Relaxed structures from a DFT study of an O vacancy holding one H in amorphous In-Ga-Zn oxide (In:Ga:Zn = 2:1:2)

They can include metastable forms and reference structures, such as a clean host or a free molecule. Learned potentials proposed many of the starting structures, and made any amorphous part.

A periodic cell (Ga14HIn28O90Zn28, charge +1), relaxed in HSE06:
161
Lattice="12.7228 0 0 0 12.7228 0 0 0 12.7228" pbc="T T T"
Zn 6.108 5.637 0.12
Zn 0.848 6.773 0.242
O 4.949 8.887 0.157
Ga 4.918 10.736 0.162
O 3.222 4.158 0.343
O 6.122 3.778 0.433
O 3.215 11.38 0.432
Zn 9.325 0.833 0.504
O 8.157 11.966 0.528
O 12.627 2.623 0.595
Ga 1.691 3.03 0.63
In 8.6 7.112 0.579
O 5.047 0.907 0.689
O 7.859 9.103 0.798
O 9.006 5.045 0.922
Zn 1.472 10.493 0.855
Ga 11.648 12.197 1.115
O 12.37 7.883 1.262
O 10.69 10.556 1.299
Ga 3.388 0.208 1.372
O 0.698 12.209 1.403
O 2.568 7.067 1.509
Ga 8.801 10.508 1.463
O 2.722 1.855 1.642
O 8.051 1.95 1.645
In 4.67 3.038 1.683
O 6.52 6.691 1.669
O 5.718 11.048 1.861
In 6.627 0.381 2
In 6.122 8.752 1.995
O 10.586 0.657 2.081
Zn 2.92 5.295 2.094
Zn 11.764 2.278 2.242
O 1.398 4.134 2.328
O 9.609 7.437 2.432
O 1.721 9.762 2.68
Ga 11.458 7.624 2.81
In 9.687 5.188 2.859
Ga 2.625 8.201 2.989
O 4.49 4.747 3.157
Zn 1.176 12.71 3.164
O 5.335 1.822 3.271
O 10.457 3.281 3.336
O 4.348 8.9 3.293
O 8.752 10.311 3.311
O 3.212 12.452 3.251
Zn 4.398 10.875 3.376
In 9.021 1.764 3.593
In 6.239 5.956 3.619
O 11.489 5.973 3.575
O 7.662 0.213 3.792
O 0.316 1.674 3.809
Zn 10.611 10.829 3.834
Ga 1.208 3.332 3.923
O 6.838 8.131 3.903
Zn 8.758 8.277 4.001
O 11.551 9.031 4.002
O 12.353 11.764 4.094
O 8.085 5.282 4.176
Zn 0.584 10.039 4.183
Zn 3.688 1.359 4.392
O 2.085 7.244 4.418
Zn 6.132 2.254 5.028
O 2.666 2.94 4.981
O 5.684 10.808 5.015
In 7.796 11.329 5.037
Zn 3.825 4.665 5.15
O 7.958 2.729 5.34
Zn 11.109 3.183 5.269
O 0.176 4.085 5.276
In 5.387 8.552 5.344
O 10.264 1.373 5.364
Zn 11.804 5.754 5.437
O 5.23 6.365 5.449
In 12.164 0.553 5.505
O 9.426 7.79 5.721
O 9.783 10.883 5.681
O 4.791 0.946 6.016
Zn 8.454 4.622 5.964
O 0.529 9.708 6.126
O 5.253 3.655 6.184
In 11.127 8.914 6.152
In 1.759 7.998 6.251
O 3.678 9.191 6.432
In 4.241 11.626 6.385
O 2.288 12.132 6.414
O 10.359 4.534 6.469
O 12.361 7.195 6.513
Zn 8.783 1.662 6.733
O 2.699 5.097 6.859
O 8.022 12.525 6.937
In 1.319 3.511 7.01
O 12.382 2.131 7.124
Zn 8.198 7.548 7.131
O 6.572 8.695 7.178
O 11.97 12.243 7.272
In 5.641 5.385 7.356
In 4.51 2.315 7.681
O 7.702 5.63 7.651
In 1.068 11.139 7.651
In 9.887 11.586 7.722
O 10.399 9.616 7.982
O 5.28 11.333 8.145
O 2.522 2.311 8.347
Zn 12.607 6.669 8.331
O 1.739 7.502 8.338
In 4.561 8.842 8.324
Ga 6.79 12.376 8.344
In 10.754 3.847 8.44
O 0.054 4.721 8.431
O 4.524 6.758 8.444
O 9.032 2.529 8.472
Ga 2.856 6.011 8.46
Ga 12.083 1.038 8.621
O 6.109 1.327 8.717
O 5.247 3.96 8.958
Zn 7.386 9.428 8.976
O 8.701 7.9 9.175
O 0.137 10.211 9.185
O 10.537 0.136 9.331
Zn 7.035 2.944 9.331
O 3 9.967 9.28
O 7.957 11.282 9.349
O 0.753 0.199 9.541
Ga 10.352 8.758 9.588
O 11.822 7.6 9.837
Ga 2.184 1.323 9.942
O 11.87 2.575 9.867
O 2.52 5.013 9.927
O 10.203 5.279 9.867
In 8.207 5.896 9.86
Zn 4.253 11.271 9.917
O 5.765 9.161 9.952
Zn 9.253 1.461 10.186
In 1.387 8.949 10.179
O 3.683 0.378 10.289
In 0.715 4.092 10.367
In 11.999 11.492 10.605
O 7.637 4.088 10.695
O 10.443 10.021 10.92
In 4.154 4.39 10.988
Ga 11.22 6.25 11.04
O 7.487 0.996 11.057
H 4.762 2.707 11.188
In 5.416 1.004 11.276
O 1.773 2.549 11.291
Zn 5.899 7.9 11.287
Zn 7.67 11.739 11.288
O 5.641 11.549 11.422
O 7.393 6.73 11.621
O 1.898 7.665 11.603
O 4.709 6.279 11.663
Zn 11.673 1.999 11.794
O 12.65 5.41 11.783
O 9.72 2.246 11.942
O 0.403 10.123 11.971
O 11.37 0.038 12.105
O 10.265 7.417 12.057
Zn 3.517 7.533 12.558
In 11.38 9.117 12.607
In 8.13 3.42 12.666

A periodic cell (Ga14HIn28O90Zn28, charge +1), relaxed in r2SCAN:
161
Lattice="12.7228 0 0 0 12.7228 0 0 0 12.7228" pbc="T T T"
Zn 5.937 5.579 0.138
O 4.957 8.828 0.096
Ga 4.79 10.725 0.089
In 8.119 3.498 0.28
Zn 0.806 6.832 0.315
Ga 2.097 12.63 0.277
Zn 9.185 0.811 0.374
O 5.361 0.827 0.453
O 12.581 2.577 0.595
O 6.124 3.798 0.642
O 3.268 3.861 0.551
In 8.508 7.094 0.569
Ga 1.649 2.82 0.796
O 7.861 9.083 0.806
Zn 1.313 9.859 0.818
O 3.052 10.993 0.757
O 8.106 12.013 0.816
O 9.121 5.134 1.012
O 12.441 8.205 1.186
Ga 11.58 12.243 1.18
In 4.658 2.497 1.421
O 10.642 10.586 1.354
O 0.655 11.995 1.429
Ga 8.749 10.498 1.518
O 2.538 1.333 1.557
O 6.501 6.689 1.591
O 2.46 6.882 1.58
O 8.02 1.955 1.732
O 5.538 10.932 1.844
In 6.582 0.169 2.018
In 6.055 8.786 1.969
O 10.558 0.743 2.116
Zn 3.022 5.107 2.093
Zn 11.742 2.359 2.276
O 1.49 3.944 2.408
O 9.682 7.53 2.413
Ga 11.507 7.854 2.718
O 1.764 9.577 2.782
Zn 3.668 10.759 2.784
In 9.848 5.369 2.959
Zn 1.347 0.099 3.087
Ga 2.625 7.975 3.087
O 5.188 1.616 3.221
O 4.292 8.75 3.307
O 10.519 3.432 3.36
O 4.356 4.992 3.431
O 11.793 6.166 3.352
O 8.773 10.307 3.365
In 9.067 1.826 3.541
In 6.255 5.924 3.553
O 0.306 1.692 3.764
O 6.866 8.058 3.808
Zn 10.649 10.896 3.782
O 7.58 0.309 3.9
Ga 1.346 3.204 4.037
Zn 8.752 8.323 3.97
O 11.683 9.148 4.009
O 12.339 11.864 4.008
O 2.97 12.08 4.066
O 8.123 5.322 4.152
Zn 0.693 10.269 4.213
Zn 3.654 1.225 4.411
O 2.072 7.055 4.626
Zn 6.35 1.674 4.869
Zn 0.143 6.124 4.912
Zn 3.477 5.578 5.079
O 5.883 10.705 5.054
In 7.859 11.339 5.061
O 2.613 2.661 5.246
O 0.322 4.224 5.229
O 10.251 1.543 5.283
Zn 11.173 3.449 5.279
In 5.515 8.622 5.279
In 12.092 0.664 5.419
O 7.825 2.755 5.388
O 5.269 6.422 5.479
O 9.446 7.822 5.659
O 9.878 10.904 5.652
O 4.966 0.82 5.923
Zn 8.392 4.592 5.932
In 11.143 8.948 6.072
In 4.199 11.475 6.078
O 0.728 10.045 6.161
O 12.54 7.344 6.4
In 1.808 8.294 6.416
O 3.73 9.205 6.363
O 10.226 4.575 6.488
Zn 8.852 1.747 6.706
O 2.718 5.212 6.859
O 8.038 12.632 6.853
In 1.391 3.524 7.01
O 12.341 2.307 7.115
Zn 8.272 7.449 7.067
O 6.598 8.515 7.16
O 11.922 12.421 7.226
O 2.785 12.496 7.222
In 5.609 5.456 7.274
O 7.668 5.601 7.623
In 4.21 1.617 7.688
O 5.333 3.477 7.674
In 9.911 11.561 7.66
In 1.097 11.489 7.772
O 10.545 9.593 7.932
O 5.295 11.138 7.972
Zn 12.575 6.76 8.241
Ga 6.8 12.192 8.193
In 10.882 3.962 8.335
In 4.678 8.833 8.295
O 9.758 2.156 8.377
O 0.117 4.844 8.42
O 1.717 7.548 8.435
O 2.485 2.475 8.493
Ga 2.833 6.054 8.517
O 4.545 6.699 8.537
Ga 11.718 1.198 8.599
O 5.963 0.974 8.882
Zn 7.456 9.254 8.943
O 8.105 11.065 8.956
O 8.795 7.786 9.111
O 3.048 9.843 9.243
O 0.207 10.324 9.187
Zn 6.296 3.075 9.273
O 10.545 12.58 9.44
O 0.565 0.382 9.469
Ga 10.339 8.786 9.53
Zn 4.227 11.264 9.677
In 8.219 5.766 9.784
O 11.844 7.677 9.837
O 10.255 5.262 9.903
O 5.889 8.997 9.944
Ga 1.957 1.477 9.972
O 11.892 2.676 9.977
O 2.437 5.16 10.029
O 3.405 0.323 10.223
Zn 8.923 2.126 10.183
In 1.383 8.975 10.176
O 7.761 3.764 10.255
In 0.617 4.207 10.416
In 12.091 11.632 10.611
Zn 8.974 11.768 10.616
O 5.019 2.717 10.706
O 10.202 10.149 10.835
O 7.935 0.61 10.965
Ga 11.189 6.341 11.043
H 3.126 0.038 11.139
In 5.827 0.797 11.15
O 1.859 2.752 11.343
In 3.784 4.197 11.251
Zn 5.834 7.741 11.273
O 5.306 11.481 11.268
O 7.328 6.481 11.569
O 4.511 6.169 11.744
Zn 11.52 2.052 11.818
O 12.636 5.569 11.85
O 0.203 10.207 11.933
O 9.623 2.438 12.046
O 10.177 7.489 12.029
O 1.847 8.141 11.978
O 11.207 0.073 12.168
In 11.176 9.241 12.535
Zn 3.497 7.538 12.665

A periodic cell (Ga14HIn28O90Zn28, charge +1), relaxed in HSE06:
161
Lattice="12.7228 0 0 0 12.7228 0 0 0 12.7228" pbc="T T T"
Zn 5.972 5.565 0.122
O 4.927 8.83 0.09
Ga 4.749 10.725 0.099
Ga 2.081 12.651 0.235
Zn 0.773 6.847 0.283
Zn 9.16 0.81 0.377
In 8.17 3.505 0.445
O 5.408 0.856 0.47
O 12.585 2.581 0.608
O 3.289 3.829 0.56
In 8.517 7.108 0.567
O 6.179 3.814 0.716
Ga 1.653 2.809 0.82
O 7.853 9.082 0.825
O 3.029 11.004 0.792
O 8.098 12.014 0.843
Zn 1.209 10.012 0.953
O 9.149 5.17 1.057
O 12.445 8.224 1.197
Ga 11.547 12.249 1.167
O 10.633 10.581 1.308
In 4.694 2.508 1.428
O 0.619 11.995 1.43
Ga 8.753 10.495 1.519
O 2.514 1.32 1.58
O 6.512 6.7 1.579
O 2.453 6.909 1.564
O 8.03 1.936 1.795
O 5.53 10.93 1.837
In 6.578 0.152 2.04
In 6.035 8.783 1.951
O 10.55 0.75 2.108
Zn 3.021 5.127 2.065
Zn 11.723 2.371 2.283
O 1.506 3.95 2.413
O 9.684 7.551 2.417
Ga 11.502 7.881 2.723
O 1.739 9.583 2.835
Zn 3.667 10.77 2.796
In 9.85 5.402 3.001
Zn 1.351 0.133 3.062
Ga 2.62 7.989 3.072
O 5.189 1.623 3.224
O 4.282 8.763 3.294
O 10.496 3.448 3.37
O 4.357 5.041 3.409
O 11.777 6.201 3.376
O 8.78 10.334 3.366
In 6.254 5.944 3.538
In 9.07 1.817 3.583
O 0.294 1.709 3.765
O 6.842 8.071 3.795
Zn 10.642 10.916 3.834
O 7.573 0.3 3.914
Zn 8.73 8.353 3.949
Ga 1.345 3.208 4.037
O 11.669 9.164 4.029
O 12.328 11.888 4.037
O 8.104 5.315 4.143
O 2.953 12.086 4.069
Zn 0.684 10.303 4.263
Zn 3.657 1.212 4.415
O 2.079 7.079 4.623
Zn 6.347 1.667 4.881
Zn 0.169 6.132 4.907
Zn 3.483 5.61 5.068
O 5.882 10.704 5.065
In 7.845 11.344 5.076
O 2.595 2.643 5.241
O 0.329 4.231 5.228
O 10.268 1.537 5.285
Zn 11.18 3.46 5.286
In 5.509 8.625 5.274
In 12.115 0.693 5.431
O 7.835 2.736 5.403
O 5.282 6.423 5.476
O 9.411 7.806 5.638
O 9.832 10.875 5.675
O 4.958 0.806 5.932
Zn 8.383 4.588 5.93
In 11.101 8.896 6.062
In 4.213 11.46 6.104
O 0.781 10.058 6.185
O 12.541 7.36 6.39
In 1.818 8.304 6.412
O 3.746 9.197 6.368
O 10.211 4.539 6.515
Zn 8.882 1.737 6.719
O 2.714 5.201 6.842
O 8.047 12.633 6.863
In 1.399 3.516 7.007
Zn 8.231 7.455 7.05
O 12.367 2.291 7.105
O 6.588 8.546 7.148
O 11.922 12.423 7.213
O 2.797 12.464 7.236
In 5.589 5.43 7.256
O 5.28 3.466 7.649
O 7.632 5.618 7.589
In 4.191 1.588 7.686
In 9.931 11.541 7.661
In 1.081 11.506 7.765
O 10.592 9.585 7.918
O 5.318 11.139 7.976
Zn 12.587 6.751 8.226
Ga 6.813 12.199 8.199
In 4.694 8.812 8.297
O 9.812 2.121 8.393
In 10.881 3.954 8.356
O 0.109 4.831 8.418
O 1.729 7.534 8.397
O 2.473 2.442 8.475
Ga 2.837 6.042 8.499
O 4.545 6.686 8.507
Ga 11.707 1.197 8.604
O 5.95 0.966 8.888
Zn 7.457 9.264 8.948
O 8.122 11.068 8.949
O 8.797 7.793 9.09
Zn 6.249 3.054 9.244
O 0.259 10.342 9.209
O 3.094 9.807 9.258
O 10.58 12.533 9.434
O 0.553 0.389 9.466
Ga 10.348 8.778 9.51
In 8.214 5.774 9.748
Zn 4.23 11.27 9.662
O 11.823 7.652 9.812
O 10.236 5.264 9.887
O 5.899 8.97 9.942
Ga 1.944 1.478 9.979
O 11.898 2.686 9.992
O 2.461 5.097 9.978
O 7.771 3.776 10.069
In 1.416 8.965 10.149
O 3.406 0.338 10.182
Zn 8.898 2.167 10.202
In 0.622 4.217 10.412
In 12.136 11.627 10.63
Zn 9.02 11.784 10.588
O 5.065 2.729 10.763
O 10.235 10.127 10.821
O 7.946 0.609 10.963
Ga 11.175 6.333 11.026
H 3.153 0.053 11.094
In 5.847 0.795 11.167
O 1.86 2.767 11.336
In 3.774 4.178 11.253
Zn 5.839 7.729 11.284
O 5.262 11.504 11.29
O 7.358 6.478 11.558
Zn 11.5 2.072 11.835
O 12.593 5.532 11.843
O 4.527 6.132 11.752
O 1.842 7.883 11.768
O 0.247 10.167 11.944
O 10.197 7.482 12.045
O 9.587 2.466 12.081
O 11.202 0.073 12.152
In 11.197 9.232 12.512
Zn 3.474 7.534 12.621

A periodic cell (Ga14HIn28O90Zn28, charge +1), relaxed in r2SCAN:
161
Lattice="12.7228 0 0 0 12.7228 0 0 0 12.7228" pbc="T T T"
Zn 6.141 5.567 0.037
O 5.976 3.681 0.145
O 3.206 11.296 0.111
Zn 0.803 6.681 0.267
Zn 9.415 0.866 0.425
O 3.205 3.933 0.447
O 5.035 0.964 0.519
In 8.577 7.061 0.462
O 8.254 11.98 0.507
O 12.589 2.512 0.608
O 7.921 9.084 0.65
Ga 1.645 2.861 0.703
O 8.865 4.96 0.831
Zn 1.526 10.453 0.829
Ga 3.448 0.099 1.09
Ga 11.694 12.185 1.211
O 12.361 7.846 1.251
O 10.725 10.527 1.31
Ga 8.838 10.463 1.387
O 6.551 6.667 1.537
O 2.534 6.974 1.477
O 0.745 12.116 1.539
O 7.975 1.923 1.568
O 5.778 10.956 1.574
O 2.579 1.571 1.703
In 4.755 2.934 1.676
In 6.654 0.245 1.764
In 6.138 8.736 1.8
Zn 2.948 5.209 2.019
O 10.538 0.646 2.106
Zn 11.715 2.278 2.248
O 1.367 4.109 2.279
O 9.559 7.419 2.362
O 1.725 9.646 2.633
H 3.604 12.114 2.611
In 9.628 5.173 2.756
Ga 11.403 7.622 2.773
Ga 2.632 8.099 2.945
O 4.556 4.705 2.974
O 4.34 8.872 3.146
Zn 4.503 10.854 3.133
Zn 1.358 0.16 3.182
O 8.701 10.316 3.244
O 5.112 1.685 3.287
O 10.398 3.29 3.293
In 8.959 1.754 3.498
In 6.234 5.907 3.479
O 11.428 5.971 3.552
O 7.456 0.268 3.776
O 0.269 1.789 3.802
O 6.792 8.102 3.771
Zn 10.554 10.844 3.771
Ga 1.107 3.474 3.936
O 11.563 9.059 3.922
Zn 8.697 8.217 3.951
Zn 0.575 10.178 4.03
O 12.234 11.804 4.025
O 8.068 5.299 4.152
O 2.333 7.022 4.423
Zn 3.53 1.628 4.553
O 2.584 12.636 4.672
Zn 6.232 1.715 4.891
O 5.598 10.828 4.856
O 2.639 3.337 5.01
Zn 3.381 5.288 5.013
In 7.749 11.306 4.956
Zn 11.037 3.216 5.224
In 5.278 8.554 5.166
O 10.172 1.392 5.297
O 7.821 2.705 5.271
O 0.072 4.196 5.283
O 5.102 6.25 5.273
In 12.102 0.617 5.406
Zn 11.591 5.828 5.448
O 9.743 10.874 5.638
O 9.459 7.815 5.651
Zn 8.345 4.578 5.943
In 11.157 8.971 6.037
O 0.627 9.735 5.979
O 4.785 1.135 6.118
In 4.058 11.785 6.115
In 1.797 7.937 6.239
O 10.269 4.566 6.405
O 3.637 9.096 6.395
O 12.383 7.238 6.457
Zn 8.703 1.648 6.663
O 7.951 12.487 6.841
O 2.596 5.38 6.889
O 6.403 8.206 6.947
In 1.301 3.649 6.978
O 12.296 2.207 7.093
Zn 8.295 7.666 7.13
In 5.772 5.847 7.228
O 11.963 12.296 7.194
O 5.782 3.774 7.536
O 7.841 5.734 7.6
In 0.913 11.091 7.558
O 2.682 12.01 7.623
In 9.847 11.623 7.687
O 10.558 9.685 7.904
O 5.277 11.162 7.879
In 4.471 2.208 7.983
O 2.396 2.387 8.326
Zn 12.643 6.692 8.286
In 4.775 8.966 8.277
Ga 6.745 12.184 8.265
O 9.044 2.509 8.362
In 10.757 3.839 8.355
O 0.03 4.763 8.388
O 1.719 7.581 8.381
Ga 12.052 1.082 8.585
Ga 2.886 6.133 8.571
O 4.587 6.789 8.639
O 6.181 1.116 8.788
Zn 6.987 3.066 8.974
O 8.914 7.936 9.12
O 0.167 10.205 9.225
O 10.522 0.17 9.299
O 8.079 11.334 9.325
Zn 3.687 11.511 9.295
Ga 10.591 8.807 9.496
O 0.646 0.264 9.622
Zn 7.807 9.448 9.556
O 3.298 9.7 9.636
O 11.877 2.61 9.844
O 10.265 5.283 9.803
In 8.275 5.9 9.767
Ga 2.102 1.377 9.93
O 2.511 5.01 9.929
O 11.941 7.587 9.854
O 6.069 9.011 9.891
Zn 9.203 1.541 10.117
O 4.864 2.875 10.108
In 1.452 8.932 10.206
O 3.583 0.401 10.259
In 0.688 4.109 10.333
O 7.666 4.039 10.446
In 12.021 11.533 10.636
O 10.458 10.027 10.875
In 5.459 1.061 11.012
Ga 11.246 6.234 11.013
Zn 5.704 7.645 11.046
O 7.572 1.151 11.225
In 3.951 4.266 11.238
O 1.787 2.593 11.323
O 5.798 11.632 11.268
Zn 7.733 11.884 11.285
O 7.357 6.658 11.496
O 1.824 7.562 11.617
Zn 11.703 1.987 11.738
O 4.6 6.191 11.74
O 12.608 5.338 11.822
O 9.795 2.298 11.88
O 10.281 7.396 12.019
O 0.418 10.124 11.974
O 11.374 0.031 12.19
In 8.027 3.302 12.436
Zn 3.453 7.577 12.534
Ga 4.923 10.657 12.5
In 11.402 9.098 12.584
O 4.941 8.824 12.706

A periodic cell (Ga14HIn28O90Zn28, charge +1), relaxed in HSE06:
161
Lattice="12.7228 0 0 0 12.7228 0 0 0 12.7228" pbc="T T T"
Zn 6.157 5.58 0.029
O 6.047 3.694 0.149
O 3.224 11.296 0.154
Zn 0.794 6.7 0.265
Zn 9.399 0.868 0.432
O 5.057 0.976 0.539
O 3.253 3.847 0.463
In 8.587 7.07 0.456
O 8.249 11.972 0.507
O 12.593 2.53 0.604
Ga 1.657 2.824 0.723
O 7.914 9.077 0.668
O 8.893 4.978 0.823
Zn 1.526 10.455 0.839
Ga 3.498 0.096 1.122
O 12.333 7.85 1.241
Ga 11.666 12.165 1.201
O 10.699 10.515 1.28
Ga 8.828 10.458 1.394
O 6.572 6.672 1.538
O 2.536 6.945 1.494
O 7.972 1.919 1.575
O 5.79 10.946 1.581
O 0.688 12.05 1.59
In 6.678 0.227 1.749
O 2.5 1.481 1.714
In 4.864 2.963 1.673
In 6.138 8.722 1.803
Zn 2.974 5.172 2.009
O 10.531 0.645 2.094
Zn 11.706 2.272 2.24
O 1.394 4.082 2.28
O 9.55 7.42 2.36
O 1.721 9.611 2.643
H 3.652 12.14 2.653
In 9.627 5.181 2.751
Ga 11.388 7.631 2.766
O 4.615 4.72 2.924
Ga 2.636 8.077 2.958
O 4.343 8.854 3.15
Zn 4.519 10.835 3.142
Zn 1.369 0.21 3.151
O 8.687 10.335 3.25
O 5.104 1.725 3.287
O 10.38 3.295 3.278
In 8.952 1.761 3.498
In 6.246 5.921 3.481
O 11.416 5.981 3.544
O 7.448 0.274 3.765
O 0.252 1.8 3.812
O 6.781 8.1 3.777
Zn 10.528 10.85 3.819
Ga 1.108 3.473 3.939
Zn 8.691 8.233 3.946
O 11.54 9.059 3.926
Zn 0.553 10.191 4.008
O 8.071 5.297 4.137
O 12.202 11.801 4.072
O 2.334 7.019 4.447
Zn 3.532 1.652 4.547
O 2.604 12.653 4.657
Zn 6.228 1.734 4.883
O 5.591 10.831 4.875
O 2.635 3.354 5.005
In 7.726 11.329 4.96
Zn 3.368 5.304 5.064
Zn 11.034 3.222 5.204
In 5.275 8.548 5.173
O 10.175 1.401 5.285
O 7.826 2.708 5.262
O 0.076 4.188 5.285
O 5.113 6.229 5.278
In 12.096 0.625 5.412
Zn 11.612 5.821 5.438
O 9.454 7.829 5.648
O 9.683 10.867 5.66
Zn 8.361 4.588 5.932
In 11.158 8.949 6.035
O 0.621 9.723 5.97
O 4.784 1.165 6.126
In 4.059 11.838 6.109
In 1.791 7.952 6.243
O 10.279 4.56 6.408
O 3.641 9.043 6.399
O 12.387 7.235 6.454
Zn 8.709 1.657 6.659
O 7.944 12.505 6.843
O 2.595 5.33 6.925
O 6.392 8.21 6.943
In 1.291 3.632 6.988
O 12.318 2.19 7.089
Zn 8.283 7.665 7.118
In 5.768 5.85 7.234
O 11.959 12.298 7.189
In 0.887 11.08 7.532
O 5.771 3.791 7.571
O 7.827 5.741 7.602
O 2.659 11.978 7.589
In 9.842 11.617 7.684
O 10.598 9.698 7.89
O 5.267 11.178 7.861
In 4.476 2.228 7.996
O 2.411 2.382 8.327
Zn 12.65 6.68 8.281
In 4.759 8.959 8.269
Ga 6.735 12.195 8.254
O 9.051 2.524 8.357
In 10.752 3.847 8.361
O 0.027 4.749 8.395
O 1.722 7.566 8.374
Ga 12.047 1.08 8.585
Ga 2.882 6.118 8.58
O 4.576 6.781 8.624
O 6.162 1.12 8.789
Zn 6.981 3.074 8.999
O 8.918 7.952 9.103
O 0.21 10.222 9.231
O 10.514 0.169 9.275
O 8.062 11.326 9.303
Zn 3.668 11.515 9.261
Ga 10.592 8.818 9.48
Zn 7.779 9.443 9.525
O 0.636 0.284 9.637
O 3.296 9.699 9.618
O 11.864 2.617 9.838
O 10.262 5.303 9.787
In 8.281 5.914 9.758
O 11.932 7.593 9.832
Ga 2.105 1.381 9.933
O 6.051 8.993 9.871
O 2.497 5.016 9.953
Zn 9.207 1.537 10.105
O 4.86 2.869 10.14
In 1.47 8.933 10.198
O 3.579 0.395 10.256
In 0.674 4.109 10.34
O 7.693 4.058 10.447
In 12.05 11.526 10.639
O 10.485 10.034 10.854
In 5.456 1.047 11.007
Ga 11.24 6.254 10.997
Zn 5.711 7.655 11.069
O 7.567 1.142 11.199
In 3.928 4.256 11.246
O 1.779 2.602 11.316
O 5.793 11.631 11.295
Zn 7.723 11.887 11.274
O 7.373 6.672 11.486
O 1.827 7.6 11.635
Zn 11.705 1.973 11.742
O 4.6 6.169 11.745
O 12.602 5.361 11.797
O 9.79 2.285 11.88
O 10.279 7.413 12.008
O 0.417 10.123 11.974
O 11.388 0.02 12.179
In 8.069 3.33 12.426
Ga 4.925 10.648 12.52
Zn 3.456 7.547 12.553
In 11.402 9.108 12.568
O 4.942 8.816 12.714
